Relaxed structures: I41/amd Mg2NF(101) on P-62m CaP(10-10)

4 cells of Mg2NF(101) on 2 of CaP(10-10), with [11-1] along [0001]; the film is strained by −1.1% and −2.2% in the plane and +1.3% along its normal. The learned potential PET-MAD placed the film on the substrate, for up to three pairs of terminations. DFT then relaxed up to 6 Å on each side of the interface, with the rest of the substrate held and the rest of the film rigid, and the same atoms of each slab alone.

The interface (48 Ca, 40 F, 80 Mg, 40 N and 48 P atoms), relaxed in r2SCAN+rVV10:
256
Lattice="5.7042 0 0 0 15.2519 0 0 0 60.48" pbc="T T F"
Ca 2.852 5.466 7.845
Ca 2.852 13.092 7.845
P 1.105 7.566 7.879
P 4.591 7.575 7.878
P 1.105 15.192 7.879
P 4.591 15.201 7.878
Ca 0.001 2.434 8.121
Ca 0.001 10.06 8.121
Ca 2.852 1.046 10.012
P 1.726 3.79 9.965
P 3.979 3.786 9.962
Ca 2.852 8.672 10.012
P 1.726 11.416 9.965
P 3.979 11.412 9.962
Ca 5.702 6.144 10.081
Ca 5.702 13.77 10.081
Ca 0 2.622 12.075
Ca 0 10.248 12.075
P 1.147 0 12.225
P 4.557 0 12.225
P 1.147 7.626 12.225
P 4.557 7.626 12.225
Ca 2.852 5.176 12.385
Ca 2.852 12.802 12.385
Ca 2.852 1.363 14.267
Ca 2.852 8.989 14.267
P 1.147 3.813 14.427
P 4.557 3.813 14.427
P 1.147 11.439 14.427
P 4.557 11.439 14.427
Ca 0 6.451 14.593
Ca 0 14.077 14.593
P 1.734 0 16.628
P 3.97 0 16.628
Ca 0 2.349 16.628
Ca 2.852 4.9 16.628
P 1.734 7.626 16.628
P 3.97 7.626 16.628
Ca 0 9.975 16.628
Ca 2.852 12.526 16.628
Ca 0 6.451 18.663
Ca 0 14.077 18.663
P 1.147 3.813 18.829
P 4.557 3.813 18.829
P 1.147 11.439 18.829
P 4.557 11.439 18.829
Ca 2.852 1.363 18.989
Ca 2.852 8.989 18.989
Ca 2.852 5.176 20.871
Ca 2.852 12.802 20.871
P 1.147 0 21.031
P 4.557 0 21.031
P 1.147 7.626 21.031
P 4.557 7.626 21.031
Ca 0 2.638 21.198
Ca 0 10.264 21.198
Ca 2.852 1.087 23.232
P 1.734 3.813 23.232
P 3.97 3.813 23.232
Ca 0 6.162 23.232
Ca 2.852 8.713 23.232
P 1.734 11.439 23.232
P 3.97 11.439 23.232
Ca 0 13.788 23.232
Ca 0 2.638 25.267
Ca 0 10.264 25.267
P 1.147 0 25.434
P 4.557 0 25.434
P 1.147 7.626 25.434
P 4.557 7.626 25.434
Ca 2.852 5.176 25.593
Ca 2.852 12.802 25.593
Ca 2.873 8.988 27.436
Ca 2.828 1.378 27.463
P 1.162 3.803 27.62
P 4.56 3.817 27.623
P 1.147 11.468 27.609
P 4.544 11.453 27.617
Ca 0.029 6.421 27.779
Ca 5.672 14.109 27.811
P 1.806 7.59 29.712
Ca 0.004 9.981 29.748
P 3.881 0.067 29.763
Ca 5.694 2.374 29.821
Ca 2.921 4.884 29.85
Ca 2.802 12.611 29.806
P 4.076 7.562 29.882
P 1.648 0.049 29.96
Ca 2.825 9.297 31.695
Ca 5.462 14.043 31.793
P 4.549 11.444 31.948
P 1.097 11.498 31.918
P 1.248 3.911 31.951
Ca 0.282 6.48 32.046
P 4.707 3.706 32.125
Ca 2.726 1.582 32.279
F 1.485 8.146 33.048
F 4.197 0.176 33.155
F 0.657 14.256 33.94
F 3.295 6.566 34.197
Mg 1.478 12.424 34.247
Mg 5.611 0.841 34.334
Mg 4.177 4.82 34.3
Mg 2.686 8.37 34.529
Mg 1.335 3.705 34.678
Mg 4.255 11.297 34.676
N 1.703 1.593 34.835
N 0.226 5.456 35.073
N 4.384 9.227 35.114
N 3.16 13.005 35.144
Mg 2.745 15.003 35.064
Mg 5.43 7.434 35.298
Mg 3.352 2.255 35.903
Mg 1.997 6.053 35.914
N 0.313 11.913 35.938
Mg 4.908 13.666 35.924
N 4.537 0.541 36.049
N 3.093 4.271 35.982
Mg 0.448 9.891 35.962
N 1.559 8.151 36.153
Mg 0.638 1.258 36.916
Mg 4.915 4.936 36.891
Mg 2.105 12.56 36.887
Mg 3.405 8.937 36.985
F 4.449 7.038 37.089
F 1.713 14.736 37.051
F 0.372 3.262 37.158
F 3.265 10.923 37.277
F 2.767 2.016 37.875
F 1.491 5.874 37.955
F 5.684 9.697 37.969
F 4.404 13.535 37.957
Mg 3.984 0.306 38.128
Mg 2.513 4.092 38.1
Mg 5.368 11.731 38.111
Mg 1.123 7.931 38.18
N 0.069 1.004 38.977
N 4.343 4.795 38.955
N 2.918 8.627 39.01
N 1.493 12.438 38.957
Mg 5.405 3.03 39.134
Mg 3.956 6.833 39.107
Mg 1.113 14.466 39.092
Mg 2.545 10.668 39.165
Mg 1.898 1.691 39.827
Mg 0.472 5.504 39.827
Mg 4.75 9.317 39.827
Mg 3.324 13.13 39.827
N 1.506 3.717 39.978
N 0.08 7.53 39.978
N 4.358 11.344 39.978
N 2.932 15.156 39.978
Mg 4.743 0.601 40.795
Mg 3.317 4.414 40.795
Mg 1.891 8.227 40.795
Mg 0.465 12.04 40.795
F 4.368 2.634 40.956
F 2.942 6.447 40.956
F 1.516 10.26 40.956
F 0.089 14.073 40.956
F 1.438 1.518 41.892
F 0.012 5.331 41.892
F 4.29 9.144 41.892
F 2.864 12.957 41.892
Mg 1.066 3.553 42.054
Mg 5.344 7.366 42.054
Mg 3.918 11.179 42.054
Mg 2.492 14.992 42.054
N 4.305 0.435 42.872
N 2.879 4.248 42.872
N 1.453 8.061 42.872
N 0.026 11.874 42.872
Mg 3.912 2.463 43.023
Mg 2.486 6.276 43.023
Mg 1.06 10.089 43.023
Mg 5.338 13.902 43.023
Mg 0.424 1.128 43.712
Mg 4.702 4.941 43.712
Mg 3.276 8.754 43.712
Mg 1.85 12.567 43.712
N 0.032 3.155 43.863
N 4.31 6.968 43.863
N 2.884 10.781 43.863
N 1.458 14.594 43.863
Mg 3.27 0.038 44.681
Mg 1.843 3.851 44.681
Mg 0.417 7.664 44.681
Mg 4.696 11.477 44.681
F 2.894 2.071 44.841
F 1.468 5.884 44.841
F 0.042 9.697 44.841
F 4.32 13.51 44.841
F 5.668 0.955 45.777
F 4.242 4.768 45.777
F 2.817 8.581 45.777
F 1.39 12.394 45.777
Mg 5.296 2.99 45.94
Mg 3.87 6.803 45.94
Mg 2.444 10.616 45.94
Mg 1.018 14.429 45.94
N 1.405 3.686 46.757
N 5.683 7.498 46.757
N 4.257 11.312 46.757
N 2.831 15.124 46.757
Mg 2.438 1.901 46.908
Mg 1.012 5.713 46.908
Mg 5.29 9.527 46.908
Mg 3.864 13.339 46.908
Mg 4.655 0.565 47.585
Mg 3.229 4.378 47.585
Mg 1.803 8.191 47.585
Mg 0.377 12.004 47.585
N 4.262 2.592 47.741
N 2.836 6.405 47.741
N 1.41 10.218 47.741
N 5.688 14.031 47.741
Mg 0.365 3.287 48.598
Mg 4.643 7.1 48.598
Mg 3.217 10.913 48.598
Mg 1.791 14.726 48.598
F 1.399 1.502 48.74
F 5.677 5.315 48.74
F 4.251 9.128 48.74
F 2.825 12.941 48.74
F 4.053 0.339 49.59
F 2.627 4.152 49.59
F 1.201 7.965 49.59
F 5.479 11.778 49.59
Mg 3.732 2.393 49.767
Mg 2.305 6.206 49.767
Mg 0.879 10.019 49.767
Mg 5.158 13.832 49.767
N 5.536 3.087 50.693
N 4.11 6.9 50.693
N 2.684 10.713 50.693
N 1.258 14.526 50.693
Mg 0.876 1.306 50.924
Mg 5.154 5.119 50.924
Mg 3.728 8.932 50.924
Mg 2.302 12.745 50.924
Mg 1.712 3.801 51.49
Mg 0.286 7.614 51.49
Mg 4.564 11.427 51.49
Mg 3.138 15.24 51.49
N 2.692 1.995 51.571
N 1.266 5.808 51.571
N 5.544 9.621 51.571
N 4.118 13.434 51.571
Mg 4.385 2.645 52.349
Mg 2.959 6.458 52.349
Mg 1.533 10.271 52.349
Mg 0.107 14.084 52.349
F 5.324 0.823 52.661
F 3.898 4.636 52.661
F 2.472 8.449 52.661
F 1.046 12.262 52.661

The strained slab of I41/amd Mg2NF(101) alone (40 F, 80 Mg and 40 N atoms), relaxed in r2SCAN+rVV10:
160
Lattice="5.7042 0 0 0 15.2519 0 0 0 32" pbc="T T F"
F 4.675 2.755 6.665
F 3.249 6.568 6.665
F 1.823 10.38 6.665
F 0.395 14.193 6.666
Mg 5.644 0.944 7.014
Mg 4.218 4.758 7.014
Mg 2.792 8.57 7.014
Mg 1.366 12.382 7.014
N 1.642 1.597 7.774
N 0.216 5.41 7.775
N 4.494 9.223 7.775
N 3.068 13.036 7.774
Mg 1.203 3.607 7.873
Mg 5.481 7.42 7.873
Mg 4.055 11.233 7.874
Mg 2.629 15.046 7.874
Mg 3.462 2.288 8.434
Mg 2.035 6.1 8.437
Mg 0.609 9.913 8.437
Mg 4.888 13.727 8.432
N 4.504 0.506 8.674
N 3.078 4.318 8.675
N 1.652 8.132 8.675
N 0.226 11.944 8.675
Mg 0.615 1.205 9.6
Mg 4.893 5.018 9.6
Mg 3.467 8.831 9.6
Mg 2.042 12.644 9.6
F 0.301 3.262 9.77
F 4.578 7.074 9.77
F 3.152 10.888 9.769
F 1.727 14.701 9.769
F 2.883 2.071 10.597
F 1.458 5.884 10.596
F 0.032 9.697 10.596
F 4.309 13.51 10.597
Mg 3.961 0.302 10.764
Mg 2.535 4.114 10.765
Mg 1.109 7.928 10.765
Mg 5.387 11.742 10.765
N 0.066 0.999 11.62
N 4.344 4.812 11.62
N 2.918 8.625 11.621
N 1.492 12.438 11.62
Mg 5.384 3.029 11.787
Mg 3.958 6.842 11.787
Mg 2.532 10.655 11.787
Mg 1.106 14.468 11.787
Mg 1.896 1.693 12.463
Mg 0.47 5.506 12.463
Mg 4.748 9.319 12.463
Mg 3.322 13.132 12.463
N 1.503 3.72 12.614
N 0.077 7.533 12.614
N 4.355 11.346 12.614
N 2.929 15.159 12.614
Mg 4.741 0.604 13.432
Mg 3.315 4.417 13.432
Mg 1.889 8.23 13.432
Mg 0.463 12.043 13.432
F 4.365 2.637 13.592
F 2.939 6.45 13.592
F 1.513 10.263 13.592
F 0.087 14.076 13.592
F 1.436 1.52 14.529
F 0.01 5.333 14.529
F 4.288 9.146 14.529
F 2.862 12.959 14.529
Mg 1.064 3.556 14.691
Mg 5.342 7.369 14.691
Mg 3.916 11.182 14.691
Mg 2.49 14.995 14.691
N 4.302 0.438 15.508
N 2.876 4.251 15.508
N 1.45 8.064 15.508
N 0.024 11.877 15.508
Mg 3.909 2.466 15.659
Mg 2.483 6.279 15.659
Mg 1.057 10.092 15.659
Mg 5.335 13.905 15.659
Mg 0.422 1.131 16.349
Mg 4.7 4.944 16.349
Mg 3.274 8.757 16.349
Mg 1.848 12.569 16.349
N 0.029 3.157 16.5
N 4.308 6.97 16.5
N 2.882 10.783 16.5
N 1.456 14.596 16.5
Mg 3.267 0.041 17.317
Mg 1.841 3.854 17.317
Mg 0.415 7.667 17.317
Mg 4.693 11.48 17.317
F 2.891 2.074 17.478
F 1.466 5.887 17.478
F 0.039 9.7 17.478
F 4.317 13.513 17.478
F 5.666 0.958 18.414
F 4.24 4.771 18.414
F 2.814 8.584 18.414
F 1.388 12.396 18.414
Mg 5.294 2.993 18.576
Mg 3.868 6.806 18.576
Mg 2.442 10.619 18.576
Mg 1.016 14.432 18.576
N 1.403 3.688 19.394
N 5.681 7.501 19.394
N 4.255 11.314 19.394
N 2.829 15.127 19.394
Mg 2.436 1.903 19.545
Mg 1.01 5.716 19.545
Mg 5.288 9.529 19.545
Mg 3.862 13.342 19.545
Mg 4.652 0.567 20.221
Mg 3.226 4.38 20.221
Mg 1.8 8.193 20.221
Mg 0.374 12.006 20.221
N 4.26 2.594 20.378
N 2.834 6.407 20.378
N 1.408 10.22 20.378
N 5.686 14.033 20.378
Mg 0.362 3.29 21.234
Mg 4.64 7.103 21.234
Mg 3.214 10.916 21.234
Mg 1.788 14.729 21.234
F 1.397 1.505 21.376
F 5.675 5.318 21.376
F 4.249 9.131 21.376
F 2.823 12.944 21.376
F 4.051 0.342 22.226
F 2.625 4.155 22.226
F 1.199 7.968 22.226
F 5.477 11.781 22.226
Mg 3.729 2.396 22.404
Mg 2.303 6.209 22.404
Mg 0.877 10.022 22.404
Mg 5.155 13.835 22.404
N 5.534 3.09 23.33
N 4.108 6.903 23.33
N 2.682 10.716 23.33
N 1.256 14.529 23.33
Mg 0.873 1.309 23.56
Mg 5.151 5.122 23.56
Mg 3.725 8.935 23.56
Mg 2.299 12.748 23.56
Mg 1.709 3.804 24.127
Mg 0.283 7.617 24.127
Mg 4.561 11.43 24.127
Mg 3.135 15.243 24.127
N 2.689 1.998 24.208
N 1.263 5.811 24.208
N 5.542 9.624 24.208
N 4.115 13.437 24.208
Mg 4.383 2.647 24.985
Mg 2.957 6.46 24.985
Mg 1.531 10.273 24.985
Mg 0.105 14.086 24.985
F 5.322 0.826 25.297
F 3.895 4.639 25.297
F 2.469 8.452 25.297
F 1.043 12.265 25.297
